Relaxed crystal structures

MnO2 (Fd-3m), relaxed in HSE06:
{"group": "Fd-3m", "origin": 2, "cell": {"a": 8.015}, "sites": [["Mn", "16d", 0.5, 0.5, 0.5], ["O", "32e", 0.2647, 0.2647, 0.2647]]}

Mn7SnO12 (Pa-3), relaxed in r2SCAN+U:
{"group": "Pa-3", "cell": {"a": 9.606}, "sites": [["Sn", "4a", 0, 0, 0], ["Mn", "4b", 0.5, 0.5, 0.5], ["Mn", "24d", 0.2485, 0.2852, 0.0022], ["O", "24d", 0.1288, 0.1478, 0.9166], ["O", "24d", 0.6289, 0.6503, 0.4146]]}

MgMn7O12 (Pa-3), relaxed in r2SCAN+U:
{"group": "Pa-3", "cell": {"a": 9.41}, "sites": [["Mg", "4a", 0, 0, 0], ["Mn", "4b", 0.5, 0.5, 0.5], ["Mn", "24d", 0.2496, 0.2847, -0.0004], ["O", "24d", 0.1329, 0.1502, 0.9074], ["O", "24d", 0.6258, 0.6397, 0.4221]]}

Mn3O5 (P-1), relaxed in r2SCAN+U:
{"group": "P-1", "cell": {"a": 5.017, "b": 5.43, "c": 7.297, "alpha": 108.81, "beta": 93.46, "gamma": 115.32}, "sites": [["Mn", "1a", 0, 0, 0], ["Mn", "1b", 0, 0, 0.5], ["Mn", "2i", 0.3712, 0.7634, 0.2884], ["Mn", "2i", 0.3735, 0.7327, 0.7822], ["O", "2i", 0.02, 0.3679, 0.6571], ["O", "2i", 0.2123, 0.9975, 0.7348], ["O", "2i", 0.2683, 0.8571, 0.0685], ["O", "2i", 0.3406, 0.3927, 0.1555], ["O", "2i", 0.4059, 0.1644, 0.4551]]}

Mn4O7 (P-1), relaxed in r2SCAN+U:
{"group": "P-1", "cell": {"a": 7.487, "b": 5.543, "c": 7.426, "alpha": 112.79, "beta": 93.94, "gamma": 122.79}, "sites": [["Mn", "2i", 0.1189, 0.9026, 0.8896], ["Mn", "2i", 0.1389, 0.9278, 0.4254], ["Mn", "2i", 0.4197, 0.7483, 0.2773], ["Mn", "2i", 0.4043, 0.7183, 0.7636], ["O", "2i", 0.4052, 0.3553, 0.6358], ["O", "2i", 0.2945, 0.9489, 0.2264], ["O", "2i", 0.4342, 0.1299, 0.9117], ["O", "2i", 0.1723, 0.3087, 0.0876], ["O", "2i", 0.3142, 0.7976, 0.5059], ["O", "2i", 0.0001, 0.9037, 0.6239], ["O", "2i", 0.1064, 0.5178, 0.768]]}

Mn5O8 (R-3), relaxed in HSE06:
{"group": "R-3", "cell": {"a": 13.07, "c": 8.341}, "sites": [["Mn", "9e", 0.5, 0, 0], ["Mn", "18f", 0.8887, 0.0753, 0.3597], ["Mn", "18f", 0.7786, 0.7717, 0.987], ["O", "18f", 0.9142, 0.8205, 0.1437], ["O", "18f", 0.8279, 0.201, 0.4457], ["O", "18f", 0.4897, 0.2114, 0.7374], ["O", "18f", 0.7266, 0.7196, 0.6795]]}

Mn5O8 (P4332), relaxed in r2SCAN+U:
{"group": "P4_332", "cell": {"a": 8.33}, "sites": [["Mn", "8c", 0.0117, 0.0117, 0.0117], ["Mn", "12d", 0.125, 0.3834, 0.8666], ["O", "8c", 0.3815, 0.3815, 0.3815], ["O", "24e", 0.1629, 0.852, 0.109]]}
